Relaxed structures from a DFT study of interstitial Ru at the basal ⟨a⟩ edge dislocation in Ru (P63/mmc)

They can include metastable forms and reference structures, such as a clean host or a free molecule. Learned potentials proposed many of the starting structures, and made any amorphous part.

The defect in the perfect supercell (Ru257), relaxed in PBEsol with the first 20 atoms held:
257
Lattice="21.528 0 0 10.764 16.9908 0 0 0 9.3219" pbc="T T T"
Ru 20.183 10.619 0.775
Ru 22.874 10.619 0.775
Ru 10.764 0 1.555
Ru 10.764 4.248 1.555
Ru 21.528 12.743 1.555
Ru 10.764 2.124 3.106
Ru 21.528 10.619 3.106
Ru 21.528 14.867 3.106
Ru 9.419 4.248 3.886
Ru 12.11 4.248 3.886
Ru 20.183 10.619 5.436
Ru 22.874 10.619 5.436
Ru 10.764 0 6.216
Ru 10.764 4.248 6.216
Ru 21.528 12.743 6.216
Ru 10.764 2.124 7.767
Ru 21.528 10.619 7.767
Ru 21.528 14.867 7.767
Ru 9.419 4.248 8.547
Ru 12.11 4.248 8.547
Ru 17.427 2.088 0.677
Ru 17.459 6.425 0.747
Ru 1.354 2.125 0.804
Ru 4.048 2.123 0.781
Ru 6.734 2.121 0.776
Ru 9.421 2.123 0.775
Ru 12.101 2.124 0.771
Ru 14.784 2.119 0.769
Ru 20.194 2.123 0.782
Ru 4.046 6.367 0.776
Ru 6.73 6.361 0.777
Ru 9.418 6.362 0.776
Ru 12.11 6.363 0.774
Ru 14.798 6.379 0.771
Ru 20.238 6.448 0.752
Ru 22.887 6.384 0.779
Ru 6.728 10.598 0.779
Ru 9.407 10.578 0.772
Ru 12.127 10.591 0.764
Ru 14.807 10.618 0.768
Ru 17.496 10.63 0.772
Ru 25.562 10.609 0.775
Ru 9.427 14.849 0.791
Ru 12.143 14.84 0.752
Ru 28.252 14.849 0.798
Ru 14.817 14.863 0.768
Ru 17.503 14.865 0.772
Ru 20.188 14.868 0.773
Ru 22.871 14.863 0.774
Ru 25.558 14.852 0.777
Ru 18.878 4.456 1.369
Ru 16.145 4.27 1.548
Ru 18.838 8.514 1.55
Ru 10.766 12.644 1.488
Ru 13.476 12.717 1.55
Ru 29.597 16.956 1.548
Ru 8.081 0.001 1.554
Ru 5.388 4.242 1.558
Ru 8.076 4.242 1.557
Ru 13.456 4.246 1.552
Ru 2.701 4.255 1.559
Ru 21.532 4.258 1.554
Ru 5.385 8.483 1.557
Ru 8.072 8.475 1.559
Ru 10.768 8.476 1.554
Ru 13.459 8.483 1.553
Ru 16.143 8.519 1.554
Ru 21.544 8.515 1.561
Ru 24.227 8.495 1.556
Ru 8.075 12.716 1.558
Ru 16.155 12.743 1.551
Ru 18.844 12.748 1.555
Ru 24.217 12.733 1.556
Ru 26.91 12.709 1.551
Ru 10.788 16.977 1.56
Ru 13.483 16.989 1.571
Ru 16.163 16.988 1.556
Ru 24.206 16.984 1.556
Ru 26.892 16.971 1.57
Ru 18.523 2.625 2.771
Ru 10.94 14.618 2.949
Ru 2.713 2.147 3.115
Ru 5.402 2.126 3.108
Ru 8.08 2.123 3.106
Ru 13.429 2.124 3.105
Ru 16.077 2.119 3.116
Ru 21.559 2.156 3.104
Ru 5.385 6.365 3.107
Ru 8.075 6.362 3.108
Ru 10.763 6.362 3.107
Ru 13.45 6.37 3.103
Ru 16.123 6.404 3.095
Ru 18.835 6.399 3.1
Ru 21.536 6.387 3.106
Ru 24.228 6.372 3.106
Ru 8.074 10.598 3.109
Ru 10.773 10.591 3.105
Ru 13.47 10.6 3.101
Ru 16.154 10.626 3.103
Ru 18.843 10.626 3.105
Ru 24.219 10.612 3.106
Ru 26.907 10.602 3.107
Ru 13.505 14.839 3.105
Ru 26.869 14.793 3.092
Ru 29.588 14.81 3.109
Ru 16.175 14.862 3.104
Ru 18.846 14.869 3.105
Ru 24.198 14.85 3.106
Ru 1.502 0.046 3.871
Ru 6.749 0.002 3.886
Ru 9.422 0.001 3.885
Ru 4.052 4.248 3.893
Ru 6.735 4.243 3.888
Ru 14.777 4.263 3.879
Ru 20.196 4.29 3.895
Ru 22.881 4.256 3.89
Ru 6.73 8.481 3.885
Ru 9.42 8.482 3.885
Ru 12.114 8.48 3.883
Ru 14.802 8.5 3.884
Ru 17.492 8.512 3.882
Ru 20.186 8.505 3.885
Ru 22.88 8.503 3.883
Ru 25.568 8.489 3.888
Ru 9.431 12.707 3.891
Ru 12.164 12.676 3.904
Ru 14.823 12.733 3.882
Ru 17.506 12.743 3.884
Ru 20.187 12.745 3.885
Ru 22.87 12.736 3.887
Ru 25.55 12.722 3.895
Ru 28.252 12.715 3.893
Ru 28.043 16.834 3.92
Ru 14.849 16.987 3.883
Ru 22.854 16.984 3.886
Ru 25.509 16.975 3.879
Ru 19.315 1.013 3.952
Ru 17.393 4.376 3.956
Ru 31.469 16.395 4.018
Ru 4.055 2.127 5.446
Ru 6.735 2.122 5.439
Ru 9.422 2.122 5.436
Ru 12.1 2.123 5.435
Ru 14.796 2.12 5.424
Ru 4.044 6.37 5.439
Ru 6.731 6.364 5.437
Ru 9.42 6.362 5.436
Ru 12.111 6.365 5.436
Ru 14.793 6.379 5.431
Ru 20.188 6.391 5.439
Ru 22.894 6.4 5.425
Ru 6.72 10.588 5.433
Ru 9.422 10.592 5.441
Ru 12.117 10.584 5.441
Ru 14.807 10.619 5.433
Ru 17.494 10.63 5.434
Ru 25.563 10.605 5.44
Ru 12.114 14.844 5.43
Ru 25.55 14.842 5.446
Ru 14.809 14.862 5.43
Ru 17.502 14.867 5.432
Ru 20.187 14.867 5.434
Ru 22.872 14.864 5.436
Ru 1.354 2.134 5.46
Ru 17.453 2.135 5.454
Ru 17.493 6.427 5.456
Ru 28.252 14.819 5.471
Ru 9.39 14.71 5.597
Ru 20.27 2.284 5.653
Ru 2.717 -0.001 6.224
Ru 8.081 0 6.216
Ru 5.393 4.246 6.22
Ru 8.077 4.241 6.218
Ru 13.452 4.242 6.216
Ru 2.705 4.252 6.221
Ru 16.139 4.268 6.209
Ru 18.82 4.293 6.225
Ru 21.585 4.32 6.229
Ru 5.384 8.482 6.22
Ru 8.074 8.478 6.218
Ru 10.766 8.475 6.217
Ru 13.46 8.486 6.217
Ru 16.142 8.511 6.217
Ru 18.843 8.519 6.213
Ru 21.537 8.507 6.214
Ru 24.226 8.496 6.219
Ru 8.043 12.669 6.234
Ru 10.791 12.693 6.235
Ru 13.465 12.728 6.21
Ru 16.154 12.747 6.214
Ru 18.844 12.747 6.214
Ru 24.213 12.733 6.221
Ru 26.901 12.718 6.225
Ru 16.164 16.988 6.219
Ru 24.208 16.987 6.219
Ru 26.883 16.965 6.229
Ru 0.032 0.008 6.306
Ru 29.594 16.96 6.286
Ru 16.133 2.122 7.734
Ru 13.474 14.859 7.747
Ru 2.709 2.123 7.778
Ru 5.395 2.121 7.769
Ru 8.078 2.122 7.768
Ru 13.444 2.122 7.767
Ru 18.823 2.136 7.794
Ru 21.57 2.134 7.817
Ru 5.387 6.363 7.769
Ru 8.073 6.36 7.768
Ru 10.765 6.358 7.767
Ru 13.456 6.363 7.764
Ru 16.137 6.389 7.761
Ru 18.841 6.406 7.764
Ru 21.545 6.397 7.768
Ru 24.23 6.376 7.768
Ru 8.071 10.588 7.776
Ru 10.769 10.587 7.772
Ru 13.464 10.607 7.762
Ru 16.148 10.63 7.764
Ru 18.84 10.639 7.766
Ru 24.22 10.617 7.768
Ru 26.908 10.602 7.771
Ru 10.791 14.837 7.791
Ru 29.592 14.831 7.79
Ru 16.161 14.866 7.766
Ru 18.844 14.869 7.765
Ru 24.211 14.859 7.768
Ru 26.897 14.851 7.779
Ru 6.74 -0.001 8.547
Ru 9.424 -0.001 8.546
Ru 4.049 4.244 8.55
Ru 6.734 4.241 8.549
Ru 14.797 4.245 8.549
Ru 17.47 4.276 8.524
Ru 20.209 4.281 8.533
Ru 9.421 8.471 8.545
Ru 12.115 8.477 8.543
Ru 14.802 8.497 8.544
Ru 17.492 8.519 8.536
Ru 20.187 8.52 8.535
Ru 22.884 8.504 8.549
Ru 25.568 8.489 8.549
Ru 9.421 12.707 8.55
Ru 12.131 12.716 8.537
Ru 14.811 12.744 8.543
Ru 20.188 12.747 8.548
Ru 22.872 12.741 8.548
Ru 25.56 12.73 8.549
Ru 17.5 12.751 8.543
Ru 14.822 16.987 8.546
Ru 22.869 16.987 8.545
Ru 22.895 4.261 8.561
Ru 6.728 8.48 8.55
Ru 28.25 12.719 8.559
Ru 12.138 16.98 8.575
Ru 25.547 16.981 8.553
Ru 28.25 16.968 8.556
Ru 30.956 16.983 8.561

The defect in the perfect supercell (Ru257), relaxed in PBEsol with the first 20 atoms held:
257
Lattice="21.528 0 0 10.764 16.9908 0 0 0 9.3219" pbc="T T T"
Ru 9.419 6.372 0.775
Ru 12.11 6.372 0.775
Ru 20.183 10.619 0.775
Ru 22.874 10.619 0.775
Ru 10.764 0 1.555
Ru 10.764 4.248 1.555
Ru 21.528 12.743 1.555
Ru 10.764 2.124 3.106
Ru 10.764 6.372 3.106
Ru 21.528 14.867 3.106
Ru 9.419 6.372 5.436
Ru 12.11 6.372 5.436
Ru 20.183 10.619 5.436
Ru 22.874 10.619 5.436
Ru 10.764 0 6.216
Ru 10.764 4.248 6.216
Ru 21.528 12.743 6.216
Ru 10.764 2.124 7.767
Ru 10.764 6.372 7.767
Ru 21.528 14.867 7.767
Ru 19.605 2.798 0.633
Ru 20.966 1.18 0.666
Ru 12.2 14.748 0.725
Ru 17.325 2.045 0.787
Ru 4.093 2.128 0.782
Ru 6.754 2.127 0.775
Ru 9.423 2.124 0.776
Ru 12.093 2.119 0.774
Ru 14.755 2.121 0.778
Ru 1.548 2.255 0.755
Ru 4.054 6.382 0.764
Ru 6.735 6.37 0.772
Ru 14.784 6.378 0.779
Ru 17.436 6.442 0.752
Ru 20.175 6.399 0.769
Ru 22.881 6.389 0.766
Ru 6.725 10.603 0.776
Ru 9.418 10.603 0.775
Ru 12.114 10.599 0.779
Ru 14.805 10.614 0.777
Ru 17.492 10.63 0.778
Ru 25.564 10.616 0.773
Ru 9.417 14.824 0.767
Ru 14.831 14.849 0.783
Ru 28.251 14.847 0.767
Ru 17.511 14.864 0.778
Ru 20.188 14.868 0.776
Ru 22.869 14.864 0.774
Ru 25.551 14.856 0.767
Ru 26.886 16.949 1.548
Ru 8.085 0.001 1.557
Ru 8.083 4.247 1.554
Ru 13.432 4.249 1.558
Ru 2.735 4.306 1.562
Ru 5.408 4.255 1.553
Ru 16.101 4.266 1.555
Ru 21.552 4.298 1.554
Ru 5.385 8.493 1.554
Ru 8.075 8.485 1.553
Ru 10.763 8.485 1.555
Ru 13.453 8.488 1.558
Ru 16.134 8.513 1.562
Ru 18.831 8.517 1.557
Ru 21.53 8.506 1.552
Ru 24.226 8.503 1.553
Ru 8.071 12.721 1.552
Ru 10.771 12.71 1.559
Ru 13.481 12.71 1.566
Ru 16.159 12.743 1.559
Ru 18.846 12.748 1.556
Ru 24.218 12.74 1.554
Ru 26.905 12.732 1.553
Ru 29.572 16.941 1.558
Ru 13.522 16.98 1.55
Ru 16.18 16.985 1.557
Ru 24.202 16.981 1.553
Ru 18.642 4.528 1.744
Ru 11.053 16.554 1.849
Ru 2.716 2.133 3.089
Ru 5.401 2.124 3.104
Ru 8.081 2.126 3.107
Ru 13.443 2.122 3.105
Ru 16.123 2.116 3.088
Ru 18.817 2.125 3.101
Ru 21.543 2.138 3.105
Ru 5.386 6.372 3.102
Ru 8.074 6.365 3.104
Ru 13.452 6.369 3.11
Ru 16.13 6.394 3.112
Ru 21.531 6.389 3.102
Ru 24.224 6.392 3.106
Ru 8.063 10.593 3.1
Ru 10.766 10.596 3.11
Ru 13.462 10.596 3.108
Ru 16.147 10.63 3.108
Ru 18.837 10.633 3.108
Ru 21.534 10.633 3.102
Ru 24.22 10.622 3.104
Ru 26.906 10.611 3.104
Ru 13.47 14.836 3.116
Ru 26.904 14.848 3.102
Ru 29.602 14.845 3.104
Ru 16.154 14.865 3.111
Ru 18.843 14.869 3.107
Ru 24.215 14.864 3.103
Ru 18.841 6.479 3.19
Ru 10.744 14.685 3.259
Ru 9.424 0 3.886
Ru 6.734 4.246 3.886
Ru 9.421 4.247 3.888
Ru 12.104 4.249 3.889
Ru 14.788 4.246 3.894
Ru 4.048 4.252 3.882
Ru 17.457 4.264 3.92
Ru 20.181 4.254 3.866
Ru 22.881 4.254 3.858
Ru 6.727 8.485 3.884
Ru 9.416 8.483 3.885
Ru 12.111 8.485 3.888
Ru 14.799 8.496 3.893
Ru 17.475 8.521 3.9
Ru 20.203 8.531 3.888
Ru 22.879 8.507 3.88
Ru 25.57 8.496 3.884
Ru 9.379 12.671 3.903
Ru 12.142 12.692 3.91
Ru 14.811 12.733 3.893
Ru 17.498 12.749 3.89
Ru 20.187 12.746 3.888
Ru 22.873 12.745 3.886
Ru 25.558 12.738 3.884
Ru 28.248 12.722 3.88
Ru 14.823 16.988 3.894
Ru 17.506 16.989 3.89
Ru 22.872 16.989 3.886
Ru 25.557 16.983 3.88
Ru 28.251 16.98 3.855
Ru 30.945 16.981 3.871
Ru 1.408 0.005 3.967
Ru 1.36 2.13 5.416
Ru 4.059 2.124 5.431
Ru 6.739 2.124 5.438
Ru 9.421 2.124 5.436
Ru 12.103 2.122 5.436
Ru 14.783 2.122 5.436
Ru 17.47 2.125 5.406
Ru 20.18 2.121 5.417
Ru 4.046 6.374 5.431
Ru 6.732 6.366 5.433
Ru 14.797 6.367 5.44
Ru 17.473 6.394 5.449
Ru 20.187 6.4 5.433
Ru 22.886 6.386 5.42
Ru 6.721 10.603 5.432
Ru 9.416 10.588 5.444
Ru 12.114 10.594 5.446
Ru 14.804 10.615 5.44
Ru 17.491 10.633 5.441
Ru 25.563 10.617 5.433
Ru 9.404 14.824 5.442
Ru 28.238 14.843 5.419
Ru 14.812 14.865 5.439
Ru 17.502 14.869 5.441
Ru 20.186 14.869 5.437
Ru 22.87 14.866 5.434
Ru 25.556 14.862 5.432
Ru 12.136 14.831 5.458
Ru 8.081 0.001 6.218
Ru 5.395 4.247 6.213
Ru 8.08 4.246 6.215
Ru 13.446 4.246 6.217
Ru 16.134 4.248 6.24
Ru 2.709 4.252 6.202
Ru 18.815 4.269 6.188
Ru 21.551 4.273 6.18
Ru 5.384 8.489 6.213
Ru 8.071 8.484 6.217
Ru 10.765 8.476 6.216
Ru 13.459 8.483 6.219
Ru 16.141 8.504 6.222
Ru 18.834 8.52 6.212
Ru 21.536 8.515 6.207
Ru 24.225 8.502 6.212
Ru 8.062 12.71 6.21
Ru 10.766 12.703 6.216
Ru 13.469 12.723 6.224
Ru 16.152 12.749 6.22
Ru 24.216 12.742 6.213
Ru 26.903 12.729 6.213
Ru 18.843 12.753 6.217
Ru 10.786 16.967 6.186
Ru 13.472 16.985 6.249
Ru 16.163 16.989 6.218
Ru 24.21 16.987 6.213
Ru 26.895 16.983 6.203
Ru 29.563 16.966 6.161
Ru 18.812 2.097 7.663
Ru 21.547 2.151 7.676
Ru 18.814 6.417 7.747
Ru 21.57 6.44 7.746
Ru 29.548 14.784 7.749
Ru 2.72 2.137 7.755
Ru 5.398 2.121 7.764
Ru 8.081 2.124 7.764
Ru 13.443 2.123 7.764
Ru 16.125 2.115 7.759
Ru 5.391 6.372 7.76
Ru 8.076 6.365 7.765
Ru 13.453 6.365 7.768
Ru 16.143 6.381 7.775
Ru 24.232 6.385 7.757
Ru 8.069 10.6 7.767
Ru 10.762 10.592 7.769
Ru 13.464 10.601 7.767
Ru 16.146 10.627 7.767
Ru 18.84 10.634 7.766
Ru 21.531 10.628 7.765
Ru 24.221 10.623 7.762
Ru 26.906 10.61 7.762
Ru 10.789 14.81 7.753
Ru 13.465 14.843 7.778
Ru 16.155 14.869 7.77
Ru 18.843 14.867 7.768
Ru 24.211 14.86 7.762
Ru 26.899 14.852 7.759
Ru 30.869 16.812 8.317
Ru 20.231 4.408 8.358
Ru 6.742 -0.001 8.55
Ru 9.423 0 8.547
Ru 6.734 4.245 8.545
Ru 9.422 4.246 8.548
Ru 4.056 4.261 8.535
Ru 22.882 4.279 8.513
Ru 6.728 8.488 8.544
Ru 9.418 8.485 8.547
Ru 12.112 8.484 8.548
Ru 17.489 8.529 8.541
Ru 20.184 8.512 8.541
Ru 22.887 8.519 8.55
Ru 25.57 8.5 8.541
Ru 9.418 12.717 8.542
Ru 12.114 12.688 8.532
Ru 17.497 12.747 8.549
Ru 20.186 12.746 8.549
Ru 22.873 12.742 8.547
Ru 25.56 12.734 8.543
Ru 12.135 16.976 8.541
Ru 22.872 16.988 8.544
Ru 25.55 16.978 8.536
Ru 28.252 16.968 8.519
Ru 12.106 4.246 8.55
Ru 14.799 4.247 8.554
Ru 17.499 4.257 8.556
Ru 14.799 8.493 8.55
Ru 14.813 12.734 8.552
Ru 28.239 12.705 8.555
Ru 14.809 16.988 8.559
